Relaxed structures from a DFT study of an adatom of Ti on free-standing monolayer 1T-ZrSe2

They can include metastable forms and reference structures, such as a clean host or a free molecule. Learned potentials proposed many of the starting structures, and made any amorphous part.

A slab (Se72TiZr36, charge +1, net moment 1 μB), relaxed in HSE06:
109
Lattice="22.7534 0 0 -11.3767 19.705 0 0 0 19" pbc="T T F"
Se 5.739 1.101 7.443
Se -0.006 4.366 7.447
Se 3.805 4.366 7.444
Se -1.908 7.662 7.438
Se 1.893 7.661 7.422
Se 5.697 7.655 7.424
Se 9.491 7.65 7.44
Se 7.592 10.943 7.426
Se 11.38 10.918 7.417
Se -0.009 10.952 7.435
Se 3.79 10.951 7.421
Se 1.889 14.237 7.445
Se 5.69 14.24 7.439
Se 9.482 14.233 7.437
Se 1.915 1.076 7.459
Se 9.488 1.092 7.487
Se 13.274 1.093 7.49
Se 17.034 1.094 7.47
Se 20.823 1.079 7.467
Se 7.599 4.365 7.459
Se 11.383 4.367 7.479
Se 15.164 4.365 7.475
Se 18.947 4.367 7.462
Se 13.272 7.654 7.454
Se 17.058 7.661 7.452
Se -3.803 10.955 7.455
Se 15.165 10.952 7.461
Se -5.7 14.239 7.482
Se -1.908 14.234 7.462
Se 13.275 14.255 7.484
Se -7.598 17.501 7.499
Se -3.794 17.522 7.49
Se -0.004 17.524 7.477
Se 3.786 17.531 7.474
Se 7.57 17.527 7.46
Se 11.387 17.497 7.521
Zr -0.009 0.088 8.916
Zr 11.382 13.036 8.947
Zr 18.854 0.044 9.012
Zr 3.929 0.052 8.95
Zr -1.915 3.324 9.029
Zr 1.913 3.328 9.013
Zr 5.718 3.332 9.041
Zr -0.008 6.582 8.983
Zr 3.794 6.591 8.977
Zr 7.6 6.575 9
Zr 11.391 6.568 9.028
Zr 15.17 6.567 9.024
Zr 18.948 6.579 9.012
Zr 9.472 9.828 9.005
Zr 13.291 9.827 9.029
Zr 17.062 9.848 9.021
Zr -1.902 9.853 9.004
Zr 1.889 9.858 8.984
Zr 5.684 9.855 8.973
Zr -3.796 13.126 9.031
Zr -0.002 13.129 9.008
Zr 3.792 13.132 8.989
Zr 7.582 13.116 8.993
Zr 15.166 13.116 9.04
Zr -5.667 16.409 9.045
Zr -1.887 16.403 9.027
Zr 1.891 16.408 9.015
Zr 5.665 16.41 9.015
Zr 9.418 16.397 8.966
Zr 11.39 0.004 9.053
Zr 15.135 0 9.069
Zr 9.502 3.296 9.052
Zr 13.28 3.295 9.058
Zr 17.053 3.311 9.06
Zr -9.457 16.406 9.067
Zr -3.729 19.702 9.07
Se 3.793 8.759 10.544
Se 0.007 2.18 10.562
Se 3.804 2.187 10.559
Se 7.586 2.2 10.602
Se 11.378 2.189 10.616
Se 15.17 2.193 10.621
Se 18.965 2.195 10.598
Se -1.884 5.484 10.577
Se 1.898 5.484 10.559
Se 5.682 5.496 10.572
Se 9.475 5.489 10.589
Se 13.277 5.486 10.605
Se 17.076 5.492 10.602
Se -3.784 8.758 10.578
Se 0.006 8.755 10.554
Se 7.574 8.761 10.559
Se 11.371 8.761 10.579
Se 15.177 8.759 10.594
Se -5.689 12.037 10.597
Se -1.891 12.034 10.577
Se 1.903 12.033 10.558
Se 5.69 12.034 10.552
Se 9.486 12.029 10.555
Se 13.256 12.029 10.582
Se -7.586 15.324 10.626
Se -3.79 15.321 10.603
Se 0.005 15.313 10.586
Se 3.795 15.31 10.577
Se 7.592 15.318 10.577
Se -5.698 18.629 10.595
Se -1.888 18.595 10.619
Se 1.893 18.59 10.615
Se 5.695 18.604 10.607
Se 11.349 15.207 10.65
Se 9.45 18.645 10.652
Se -9.423 18.693 10.651
Ti 11.415 17.474 11.583

A slab (Se72TiZr36, net moment 2 μB), relaxed in HSE06:
109
Lattice="22.7534 0 0 -11.3767 19.705 0 0 0 19" pbc="T T F"
Se 5.695 1.098 7.5
Se 9.473 1.09 7.493
Se 13.274 1.086 7.479
Se 17.065 1.079 7.481
Se 0 4.36 7.537
Se 3.782 4.368 7.523
Se 7.576 4.374 7.494
Se 11.372 4.376 7.475
Se 15.175 4.372 7.473
Se 18.978 4.364 7.503
Se -1.893 7.657 7.507
Se 1.888 7.659 7.511
Se 5.678 7.665 7.498
Se 9.474 7.668 7.479
Se 13.27 7.672 7.473
Se 17.074 7.668 7.483
Se -0.003 10.945 7.507
Se -3.796 10.952 7.507
Se 3.786 10.951 7.509
Se 7.577 10.961 7.506
Se 11.363 10.955 7.481
Se 15.164 10.969 7.504
Se -5.704 14.24 7.537
Se -1.904 14.226 7.511
Se 1.897 14.224 7.509
Se 5.692 14.233 7.524
Se 9.459 14.258 7.534
Se -3.807 17.512 7.523
Se -0.003 17.505 7.498
Se 3.8 17.502 7.506
Se 7.597 17.483 7.534
Se 1.871 1.077 7.569
Se 20.886 1.072 7.555
Se 13.267 14.267 7.555
Se -7.612 17.503 7.569
Se 11.369 17.511 7.619
Zr 3.864 0.042 9.035
Zr 11.391 0.003 9.044
Zr 13.284 3.289 9.031
Zr 7.594 6.578 9.044
Zr 11.387 6.575 9.031
Zr 15.167 6.567 9.027
Zr 11.35 13.118 9.034
Zr 7.556 19.69 9.034
Zr 1.898 3.292 9.104
Zr 5.702 3.315 9.084
Zr 9.494 3.292 9.051
Zr 17.072 3.276 9.055
Zr 20.839 3.274 9.102
Zr -0.011 6.562 9.078
Zr 3.788 6.579 9.063
Zr 18.951 6.562 9.061
Zr -1.904 9.848 9.068
Zr 17.054 9.847 9.061
Zr 1.891 9.854 9.071
Zr 5.687 9.86 9.061
Zr 9.476 9.855 9.054
Zr 13.269 9.862 9.056
Zr -3.803 13.13 9.078
Zr -0.001 13.131 9.07
Zr 3.798 13.14 9.079
Zr 7.594 13.145 9.084
Zr 15.151 13.126 9.102
Zr -5.68 16.418 9.104
Zr -1.889 16.411 9.063
Zr 1.903 16.416 9.06
Zr 5.701 16.425 9.083
Zr -3.758 19.702 9.084
Zr 3.792 19.699 9.053
Zr -0.001 0.007 9.16
Zr -9.475 16.416 9.16
Zr 9.485 16.423 9.185
Se 3.817 2.194 10.645
Se 7.6 2.198 10.625
Se 11.385 2.192 10.603
Se 15.162 2.19 10.607
Se 18.931 2.198 10.636
Se -1.906 5.481 10.641
Se 1.899 5.484 10.646
Se 5.695 5.487 10.628
Se 9.487 5.479 10.603
Se 13.273 5.474 10.595
Se 17.053 5.477 10.608
Se 15.166 8.745 10.608
Se -3.8 8.753 10.623
Se -0.005 8.759 10.632
Se 3.792 8.757 10.629
Se 7.584 8.753 10.617
Se 11.374 8.751 10.607
Se -5.687 12.029 10.641
Se -1.898 12.037 10.632
Se 1.891 12.039 10.634
Se 5.685 12.033 10.638
Se 9.483 12.02 10.639
Se 13.266 12.012 10.636
Se -3.782 15.323 10.645
Se -0.001 15.326 10.628
Se 3.783 15.327 10.638
Se -5.672 18.63 10.645
Se -1.881 18.609 10.628
Se 1.891 18.612 10.617
Se 5.671 18.623 10.639
Se -0.001 2.205 10.695
Se -7.571 15.317 10.695
Se 7.565 15.315 10.698
Se 11.387 15.177 10.772
Se -9.365 18.677 10.771
Se 9.357 18.694 10.772
Ti 11.366 17.51 11.527

A slab (Se72TiZr36, net moment 4 μB), relaxed in HSE06:
109
Lattice="22.7534 0 0 -11.3767 19.705 0 0 0 19" pbc="T T F"
Se 1.877 1.082 7.545
Se 5.68 1.094 7.501
Se 9.481 1.091 7.493
Se 13.282 1.094 7.502
Se 17.084 1.082 7.547
Se -0.022 4.371 7.545
Se 3.802 4.386 7.482
Se 7.584 4.379 7.488
Se 11.378 4.379 7.489
Se 15.16 4.385 7.485
Se 18.982 4.371 7.547
Se -1.896 7.654 7.525
Se 1.89 7.658 7.501
Se 5.688 7.664 7.487
Se 9.481 7.664 7.479
Se 13.274 7.663 7.488
Se 17.071 7.657 7.502
Se -3.788 10.946 7.501
Se -0.004 10.946 7.5
Se 7.585 10.949 7.488
Se 11.377 10.949 7.488
Se 3.789 10.95 7.492
Se 15.173 10.95 7.493
Se -5.688 14.237 7.5
Se -1.896 14.233 7.493
Se 1.896 14.237 7.5
Se 5.691 14.241 7.501
Se 9.481 14.221 7.483
Se 13.271 14.241 7.501
Se -7.593 17.522 7.525
Se -3.796 17.514 7.501
Se 0.004 17.514 7.501
Se 3.802 17.522 7.526
Se 7.582 17.54 7.546
Se 11.379 17.54 7.546
Se 20.857 1.096 7.643
Zr 1.966 3.326 9.019
Zr 9.481 3.289 9.046
Zr 16.996 3.326 9.024
Zr 5.692 9.851 9.045
Zr 13.27 9.851 9.046
Zr 9.481 16.34 9.02
Zr 3.812 0.005 9.087
Zr 15.147 0.005 9.088
Zr -1.896 3.33 9.138
Zr 5.717 3.285 9.07
Zr 13.245 3.286 9.072
Zr 0.014 6.586 9.087
Zr 3.807 6.593 9.07
Zr 7.59 6.572 9.054
Zr 11.372 6.572 9.054
Zr 15.155 6.593 9.072
Zr 18.948 6.586 9.088
Zr 9.481 9.847 9.054
Zr -5.688 9.861 9.057
Zr -1.896 9.856 9.067
Zr 1.896 9.861 9.056
Zr -7.578 13.135 9.057
Zr -3.79 13.139 9.061
Zr -0.002 13.139 9.061
Zr 3.786 13.134 9.057
Zr 7.571 13.113 9.071
Zr 11.391 13.112 9.071
Zr -5.687 16.422 9.067
Zr -1.896 16.419 9.061
Zr 1.894 16.421 9.067
Zr 5.681 16.402 9.088
Zr 13.28 16.402 9.087
Zr -11.339 19.684 9.138
Zr -3.787 19.702 9.057
Zr -0.007 19.703 9.058
Zr 7.545 19.683 9.137
Se 3.806 2.21 10.629
Se 7.595 2.19 10.624
Se 11.366 2.19 10.624
Se 15.155 2.209 10.631
Se 1.92 5.477 10.629
Se 5.697 5.48 10.628
Se 9.481 5.473 10.615
Se 13.264 5.48 10.629
Se 17.042 5.478 10.631
Se -3.796 8.769 10.637
Se 0.005 8.769 10.636
Se 3.798 8.769 10.623
Se 7.583 8.76 10.614
Se 11.379 8.76 10.615
Se 15.164 8.769 10.624
Se -5.688 12.043 10.629
Se -1.896 12.045 10.626
Se 1.897 12.043 10.629
Se 5.683 12.034 10.623
Se 9.481 12.033 10.628
Se 13.279 12.034 10.624
Se -7.578 15.319 10.636
Se -3.79 15.326 10.626
Se -0.002 15.326 10.626
Se 3.786 15.319 10.637
Se 7.595 15.305 10.629
Se 11.367 15.306 10.629
Se -5.677 18.61 10.636
Se -1.896 18.612 10.629
Se 1.886 18.609 10.637
Se 0.121 2.261 10.746
Se 18.842 2.26 10.748
Se -1.895 5.497 10.688
Se 9.481 18.472 10.747
Se -9.461 18.6 10.688
Se 5.67 18.6 10.689
Ti 20.86 1.095 11.521

A slab (Se72TiZr36), relaxed in HSE06:
109
Lattice="22.7534 0 0 -11.3767 19.705 0 0 0 19" pbc="T T F"
Se 9.481 1.07 7.814
Se 3.786 4.373 7.828
Se 7.578 4.364 7.784
Se 11.384 4.364 7.784
Se 15.176 4.373 7.828
Se 5.674 7.662 7.784
Se 9.481 7.661 7.759
Se 13.288 7.662 7.784
Se -3.786 10.948 7.847
Se -0.005 10.949 7.848
Se 3.773 10.956 7.814
Se 7.577 10.958 7.784
Se 11.385 10.958 7.783
Se 15.189 10.956 7.813
Se -5.682 14.232 7.847
Se -1.896 14.23 7.839
Se 1.891 14.232 7.847
Se 9.481 14.238 7.828
Se -3.791 17.507 7.847
Se 0.001 17.507 7.847
Se 1.919 1.056 7.946
Se 5.682 1.07 7.853
Se 13.28 1.069 7.853
Se 17.042 1.056 7.944
Se -0.02 4.415 7.945
Se 18.981 4.416 7.945
Se -1.896 7.661 7.908
Se 1.872 7.667 7.854
Se 17.089 7.667 7.853
Se 5.671 14.247 7.853
Se 13.29 14.247 7.852
Se -7.583 17.513 7.906
Se 3.792 17.514 7.907
Se 7.542 17.513 7.945
Se 11.42 17.513 7.946
Se 20.858 1.092 8.54
Zr 9.481 3.294 9.346
Zr 7.587 6.567 9.321
Zr 11.375 6.567 9.321
Zr 5.699 9.844 9.347
Zr 9.481 9.848 9.321
Zr 13.263 9.844 9.346
Zr 7.605 0.004 9.405
Zr 11.357 0.005 9.406
Zr 1.911 3.293 9.424
Zr 5.693 3.287 9.384
Zr 13.27 3.288 9.383
Zr 17.051 3.29 9.424
Zr 3.799 6.567 9.384
Zr 15.163 6.566 9.383
Zr -1.897 9.871 9.419
Zr 1.912 9.865 9.406
Zr 17.05 9.864 9.406
Zr -3.789 13.137 9.403
Zr -0.003 13.137 9.403
Zr 3.788 13.115 9.405
Zr 7.587 13.128 9.383
Zr 11.375 13.128 9.383
Zr 15.174 13.114 9.404
Zr -5.672 16.41 9.418
Zr -1.897 16.415 9.403
Zr 1.878 16.41 9.418
Zr 9.48 16.4 9.424
Zr -3.824 6.625 9.478
Zr 0.032 6.627 9.479
Zr -9.446 16.361 9.477
Zr 5.652 16.361 9.477
Zr -7.517 19.702 9.477
Zr 3.725 19.701 9.478
Zr -1.896 3.514 9.619
Zr -11.176 19.588 9.62
Zr 7.384 19.588 9.618
Se 7.61 2.203 10.936
Se 11.352 2.203 10.936
Se 5.717 5.488 10.925
Se 9.481 5.484 10.895
Se 13.246 5.488 10.924
Se 7.596 8.749 10.895
Se 11.366 8.75 10.894
Se 3.819 8.77 10.937
Se 15.143 8.77 10.936
Se 5.69 12.011 10.936
Se 9.481 12.008 10.924
Se 13.272 12.011 10.935
Se 3.863 2.216 10.994
Se 15.099 2.216 10.995
Se 1.956 5.518 10.995
Se 17.005 5.518 10.995
Se -3.807 8.814 11.004
Se 0.015 8.813 11.005
Se -5.685 12.042 10.972
Se 1.893 12.042 10.973
Se -1.896 12.058 10.978
Se 7.575 15.249 10.994
Se 11.388 15.249 10.994
Se -7.541 15.283 11.003
Se -3.776 15.315 10.977
Se -0.015 15.316 10.978
Se 3.75 15.283 11.004
Se -5.631 18.591 11.003
Se -1.896 18.605 10.973
Se 1.839 18.592 11.004
Se -1.896 5.629 11.15
Se -9.343 18.529 11.149
Se 5.552 18.53 11.149
Ti 20.858 1.092 11.241
Se 0.197 2.302 11.171
Se 18.765 2.301 11.17
Se 9.48 18.38 11.171

A slab (Se72TiZr36, net moment 2 μB), relaxed in HSE06:
109
Lattice="22.7534 0 0 -11.3767 19.705 0 0 0 19" pbc="T T F"
Se 5.676 1.087 7.834
Se 9.479 1.089 7.803
Se 13.282 1.087 7.834
Se 3.782 4.392 7.836
Se 7.576 4.377 7.797
Se 11.381 4.377 7.797
Se 15.176 4.392 7.836
Se 1.881 7.673 7.841
Se 5.681 7.67 7.803
Se 9.479 7.668 7.784
Se 13.276 7.67 7.803
Se 17.077 7.674 7.841
Se -3.79 10.953 7.83
Se -0.006 10.953 7.83
Se 3.787 10.953 7.818
Se 7.581 10.953 7.816
Se 11.376 10.954 7.816
Se 15.171 10.954 7.818
Se -5.689 14.233 7.828
Se -1.898 14.235 7.81
Se 1.893 14.233 7.828
Se 5.687 14.233 7.847
Se 13.271 14.233 7.848
Se -3.795 17.52 7.824
Se -0.001 17.52 7.824
Se 1.896 1.079 7.946
Se 17.062 1.079 7.946
Se -0.018 4.416 7.939
Se 18.976 4.417 7.939
Se -1.898 7.669 7.884
Se 9.479 14.224 7.856
Se -7.589 17.519 7.888
Se 3.793 17.519 7.888
Se 7.576 17.502 7.956
Se 11.382 17.502 7.956
Se 20.856 1.091 8.515
Zr 7.61 0.011 9.391
Zr 11.348 0.011 9.39
Zr 1.924 3.347 9.435
Zr 5.699 3.299 9.395
Zr 9.479 3.299 9.357
Zr 13.259 3.299 9.395
Zr 17.034 3.347 9.434
Zr 3.805 6.588 9.396
Zr 7.589 6.567 9.355
Zr 11.369 6.567 9.354
Zr 15.153 6.587 9.396
Zr 5.69 9.837 9.374
Zr 9.479 9.834 9.371
Zr 13.268 9.837 9.374
Zr -5.695 9.869 9.394
Zr -1.898 9.884 9.402
Zr 1.899 9.868 9.394
Zr -7.565 13.11 9.394
Zr -3.788 13.144 9.385
Zr -0.008 13.144 9.385
Zr 3.77 13.11 9.393
Zr 7.566 13.085 9.422
Zr 11.391 13.085 9.422
Zr -5.665 16.415 9.389
Zr -1.898 16.418 9.377
Zr 1.869 16.415 9.39
Zr 3.884 0.011 9.467
Zr 15.074 0.011 9.467
Zr -3.817 6.64 9.457
Zr 0.021 6.64 9.456
Zr -9.42 16.341 9.458
Zr 5.624 16.341 9.458
Zr 9.478 16.29 9.467
Zr -11.143 19.557 9.545
Zr 7.348 19.557 9.546
Zr -1.898 3.529 9.622
Se 7.606 2.2 10.939
Se 11.351 2.2 10.939
Se 9.479 5.478 10.923
Se 13.252 5.489 10.95
Se 7.584 8.75 10.93
Se 11.373 8.75 10.93
Se 3.854 2.213 10.988
Se 15.104 2.213 10.988
Se 1.941 5.525 11.002
Se 5.706 5.489 10.95
Se 17.016 5.525 11.002
Se -3.804 8.821 10.991
Se 0.008 8.821 10.991
Se 3.801 8.779 10.952
Se 15.157 8.778 10.952
Se 5.671 12.019 10.962
Se 9.479 12.007 10.97
Se 13.287 12.019 10.962
Se -5.682 12.053 10.969
Se -1.898 12.065 10.963
Se 1.886 12.053 10.969
Se -7.538 15.296 10.991
Se -3.779 15.326 10.956
Se -0.017 15.326 10.956
Se 3.742 15.296 10.991
Se 7.559 15.263 11.008
Se 11.398 15.263 11.008
Se -5.636 18.593 10.989
Se -1.898 18.609 10.962
Se 1.84 18.593 10.989
Se -1.898 5.646 11.143
Se -9.36 18.539 11.118
Se 5.564 18.538 11.118
Ti 20.855 1.095 11.208
Se 0.199 2.312 11.194
Se 18.759 2.312 11.193
Se 9.478 18.381 11.216

A slab (Se72TiZr36), relaxed in HSE06:
109
Lattice="22.7534 0 0 -11.3767 19.705 0 0 0 19" pbc="T T F"
Se 5.693 1.097 7.479
Se 9.477 1.097 7.477
Se 13.277 1.097 7.48
Se 17.059 1.096 7.484
Se -0.001 4.358 7.538
Se 3.778 4.366 7.515
Se 7.577 4.377 7.489
Se 11.377 4.382 7.484
Se 15.175 4.376 7.492
Se 18.973 4.364 7.516
Se -1.892 7.65 7.508
Se 1.891 7.65 7.509
Se 5.679 7.662 7.495
Se 9.48 7.672 7.487
Se 13.272 7.671 7.487
Se 17.073 7.66 7.493
Se -3.793 10.942 7.494
Se 0 10.937 7.493
Se 3.792 10.943 7.497
Se 7.584 10.954 7.496
Se 11.376 10.963 7.487
Se 15.167 10.953 7.494
Se -5.696 14.232 7.498
Se -1.899 14.223 7.483
Se 1.899 14.223 7.485
Se 5.695 14.233 7.502
Se 9.474 14.234 7.507
Se 13.277 14.234 7.505
Se -7.595 17.504 7.505
Se -3.799 17.514 7.486
Se 0 17.513 7.476
Se 3.798 17.515 7.489
Se 7.592 17.504 7.509
Se 1.868 1.075 7.551
Se 20.882 1.075 7.553
Se 11.375 17.523 7.561
Zr 3.849 0.009 9.012
Zr 11.376 0.005 9.031
Zr 18.903 0.007 9.017
Zr 9.481 3.297 9.045
Zr 13.272 3.296 9.048
Zr 7.592 6.58 9.044
Zr 11.376 6.584 9.041
Zr 15.16 6.579 9.045
Zr -0.001 13.129 9.045
Zr -1.895 16.412 9.033
Zr 1.895 16.411 9.034
Zr 0 -0.001 9.136
Zr 1.907 3.281 9.102
Zr 5.692 3.298 9.072
Zr 17.061 3.298 9.077
Zr 20.846 3.281 9.103
Zr 0 6.559 9.081
Zr 3.797 6.571 9.069
Zr 18.956 6.571 9.068
Zr -1.899 9.847 9.058
Zr 1.897 9.847 9.06
Zr 5.698 9.854 9.06
Zr 9.488 9.874 9.059
Zr 13.264 9.873 9.057
Zr 17.055 9.852 9.057
Zr -3.799 13.13 9.051
Zr 3.797 13.129 9.055
Zr 7.595 13.137 9.068
Zr 11.376 13.148 9.051
Zr 15.158 13.136 9.064
Zr -5.687 16.416 9.054
Zr 5.687 16.416 9.059
Zr 9.478 16.402 9.088
Zr 13.276 16.401 9.086
Zr -3.77 19.701 9.051
Zr 3.769 19.701 9.056
Se 3.818 2.183 10.632
Se 7.595 2.185 10.612
Se 11.375 2.186 10.602
Se 15.157 2.186 10.616
Se 18.935 2.184 10.635
Se -1.902 5.476 10.645
Se 1.9 5.476 10.646
Se 5.696 5.48 10.624
Se 9.482 5.476 10.608
Se 13.269 5.477 10.609
Se 17.056 5.481 10.625
Se -3.794 8.759 10.622
Se -0.001 8.761 10.626
Se 3.792 8.758 10.624
Se 7.583 8.755 10.617
Se 11.376 8.759 10.617
Se 15.169 8.756 10.616
Se -5.684 12.041 10.62
Se -1.895 12.043 10.613
Se 1.893 12.043 10.614
Se 5.682 12.041 10.623
Se 9.474 12.034 10.633
Se 13.279 12.034 10.631
Se -3.787 15.327 10.609
Se -0.002 15.326 10.602
Se 3.784 15.327 10.613
Se -5.675 18.616 10.614
Se -1.889 18.605 10.603
Se 1.886 18.605 10.605
Se 5.673 18.616 10.619
Se -0.001 2.186 10.686
Se -7.577 15.324 10.651
Se 7.575 15.325 10.655
Se -9.358 18.664 10.745
Se 9.357 18.665 10.745
Se 11.377 15.22 10.768
Ti 11.376 17.545 11.524

A slab (Se72TiZr36, charge -1, net moment 1 μB), relaxed in r2SCAN+rVV10:
109
Lattice="22.7573 0 0 -11.3786 19.7084 0 0 0 19" pbc="T T F"
Se 5.683 1.099 7.521
Se 9.472 1.093 7.516
Se 13.28 1.09 7.503
Se 17.072 1.094 7.502
Se 20.889 1.077 7.55
Se 3.781 4.373 7.549
Se 7.577 4.38 7.522
Se 11.376 4.383 7.51
Se 15.179 4.38 7.503
Se 18.986 4.372 7.533
Se -1.886 7.663 7.548
Se 5.679 7.671 7.538
Se 9.479 7.674 7.523
Se 13.273 7.676 7.518
Se 17.08 7.673 7.525
Se -3.791 10.958 7.548
Se 7.587 10.963 7.549
Se 11.373 10.955 7.522
Se 15.168 10.969 7.546
Se -1.902 14.229 7.547
Se 1.903 14.227 7.547
Se -3.812 17.512 7.545
Se -0.001 17.505 7.523
Se 3.812 17.505 7.532
Se 7.617 17.505 7.548
Se 11.369 17.527 7.498
Se 1.88 1.083 7.572
Se 0.001 4.367 7.558
Se 1.889 7.662 7.553
Se 0.001 10.949 7.552
Se 3.791 10.957 7.552
Se -5.705 14.244 7.566
Se 5.702 14.24 7.557
Se 9.485 14.253 7.573
Se 13.262 14.257 7.577
Se -7.614 17.518 7.575
Zr 3.816 0.021 9.08
Zr 11.385 -0.002 9.065
Zr 18.959 0.004 9.054
Zr 20.868 3.241 9.118
Zr 1.883 3.252 9.123
Zr 5.685 3.291 9.104
Zr 9.485 3.28 9.077
Zr 13.284 3.28 9.065
Zr 17.082 3.28 9.078
Zr -0.003 6.55 9.127
Zr 3.786 6.562 9.106
Zr 7.587 6.57 9.082
Zr 11.384 6.57 9.078
Zr 15.177 6.566 9.067
Zr 18.969 6.556 9.099
Zr -1.899 9.85 9.115
Zr 1.898 9.854 9.117
Zr 5.693 9.864 9.106
Zr 9.476 9.857 9.105
Zr 13.281 9.858 9.104
Zr 17.062 9.858 9.102
Zr -3.802 13.145 9.123
Zr 0.002 13.145 9.114
Zr 11.372 13.11 9.085
Zr 3.808 13.153 9.125
Zr 7.605 13.168 9.123
Zr 15.154 13.16 9.135
Zr -5.716 16.431 9.135
Zr -1.902 16.428 9.1
Zr 1.911 16.428 9.097
Zr 5.731 16.441 9.118
Zr 13.218 16.456 9.141
Zr -3.792 19.702 9.101
Zr 3.805 19.7 9.077
Zr 9.55 16.457 9.163
Zr 11.383 19.633 9.167
Se 11.385 2.189 10.636
Se 15.172 2.19 10.637
Se 9.486 5.473 10.643
Se 13.28 5.47 10.637
Se 17.062 5.474 10.648
Se 1.894 18.62 10.647
Se 0.001 2.173 10.716
Se 3.81 2.195 10.685
Se 7.596 2.194 10.656
Se 18.943 2.195 10.67
Se -1.904 5.467 10.677
Se 1.901 5.471 10.681
Se 5.697 5.478 10.665
Se 11.38 8.75 10.658
Se 15.174 8.747 10.659
Se -3.797 8.754 10.667
Se -0.001 8.759 10.68
Se 3.798 8.757 10.674
Se 7.586 8.752 10.666
Se -5.691 12.04 10.682
Se -1.896 12.045 10.677
Se 1.897 12.047 10.679
Se 5.694 12.044 10.681
Se 9.485 12.028 10.686
Se 13.276 12.021 10.682
Se -7.6 15.338 10.715
Se -3.789 15.334 10.682
Se 0.003 15.336 10.665
Se 3.796 15.34 10.676
Se 7.602 15.337 10.714
Se -5.668 18.626 10.68
Se -1.884 18.618 10.657
Se 5.674 18.63 10.669
Se 11.388 15.191 10.818
Se -9.353 18.675 10.815
Se 9.348 18.689 10.794
Ti 11.369 17.527 11.502

A slab (Se72TiZr36, charge -1, net moment 1 μB), relaxed in HSE06:
109
Lattice="22.7534 0 0 -11.3767 19.705 0 0 0 19" pbc="T T F"
Se 5.672 1.097 7.519
Se 9.468 1.09 7.504
Se 13.277 1.086 7.488
Se 17.08 1.086 7.49
Se 20.898 1.079 7.547
Se 3.775 4.374 7.545
Se 7.572 4.38 7.511
Se 11.372 4.382 7.492
Se 15.179 4.379 7.488
Se 18.988 4.371 7.523
Se -1.886 7.662 7.544
Se 5.675 7.671 7.533
Se 9.474 7.674 7.512
Se 13.271 7.677 7.504
Se 17.079 7.674 7.516
Se -0.001 10.948 7.548
Se -3.792 10.957 7.545
Se 7.58 10.965 7.546
Se 11.366 10.961 7.519
Se 15.166 10.973 7.54
Se -1.905 14.226 7.544
Se 1.902 14.224 7.544
Se -3.817 17.506 7.54
Se -0.002 17.499 7.515
Se 3.813 17.496 7.523
Se 7.619 17.488 7.547
Se 11.366 17.523 7.532
Se 1.871 1.087 7.572
Se 0.001 4.368 7.558
Se 1.886 7.663 7.55
Se 3.788 10.957 7.551
Se -5.708 14.243 7.569
Se 5.699 14.236 7.559
Se 9.475 14.257 7.574
Se 13.258 14.269 7.587
Se -7.624 17.51 7.587
Zr 11.385 -0.001 9.049
Zr 13.288 3.276 9.038
Zr 15.175 6.562 9.05
Zr 7.619 19.685 9.045
Zr 3.786 0.02 9.075
Zr 20.863 3.231 9.111
Zr 1.878 3.251 9.119
Zr 5.681 3.287 9.088
Zr 9.485 3.277 9.056
Zr 17.089 3.262 9.056
Zr -0.008 6.549 9.123
Zr 3.782 6.563 9.098
Zr 7.585 6.568 9.07
Zr 11.385 6.569 9.057
Zr 18.962 6.55 9.09
Zr -1.902 9.849 9.107
Zr 1.895 9.854 9.111
Zr 5.689 9.864 9.099
Zr 9.474 9.857 9.089
Zr 13.273 9.864 9.088
Zr 17.056 9.855 9.093
Zr -3.806 13.145 9.118
Zr 0 13.144 9.107
Zr 11.357 13.131 9.075
Zr 3.805 13.153 9.123
Zr 7.604 13.169 9.121
Zr 15.143 13.157 9.135
Zr -5.718 16.432 9.135
Zr -1.902 16.428 9.092
Zr 1.912 16.43 9.09
Zr 5.737 16.442 9.112
Zr -3.802 19.699 9.087
Zr 3.823 19.696 9.056
Zr 9.556 16.461 9.204
Zr 13.209 16.457 9.175
Zr 11.38 19.621 9.204
Se 7.594 2.196 10.636
Se 11.385 2.192 10.612
Se 15.169 2.19 10.613
Se 5.697 5.477 10.649
Se 9.487 5.47 10.621
Se 13.275 5.465 10.612
Se 17.054 5.469 10.626
Se 7.586 8.749 10.65
Se 11.376 8.746 10.637
Se 15.167 8.742 10.638
Se -1.883 18.62 10.637
Se 1.895 18.623 10.626
Se -0.001 2.186 10.719
Se 3.81 2.198 10.673
Se 18.937 2.197 10.653
Se -1.908 5.467 10.665
Se 1.9 5.473 10.673
Se -3.8 8.752 10.654
Se -0.004 8.76 10.67
Se 3.795 8.756 10.663
Se -5.691 12.034 10.672
Se -1.897 12.043 10.667
Se 1.893 12.045 10.67
Se 5.691 12.039 10.673
Se 9.483 12.023 10.674
Se 13.27 12.013 10.669
Se -7.592 15.33 10.718
Se -3.787 15.333 10.672
Se 0.001 15.336 10.654
Se 3.791 15.34 10.665
Se 7.589 15.33 10.721
Se -5.664 18.627 10.669
Se 5.67 18.628 10.654
Se 11.391 15.175 10.823
Se -9.341 18.673 10.822
Se 9.339 18.693 10.799
Ti 11.364 17.523 11.512
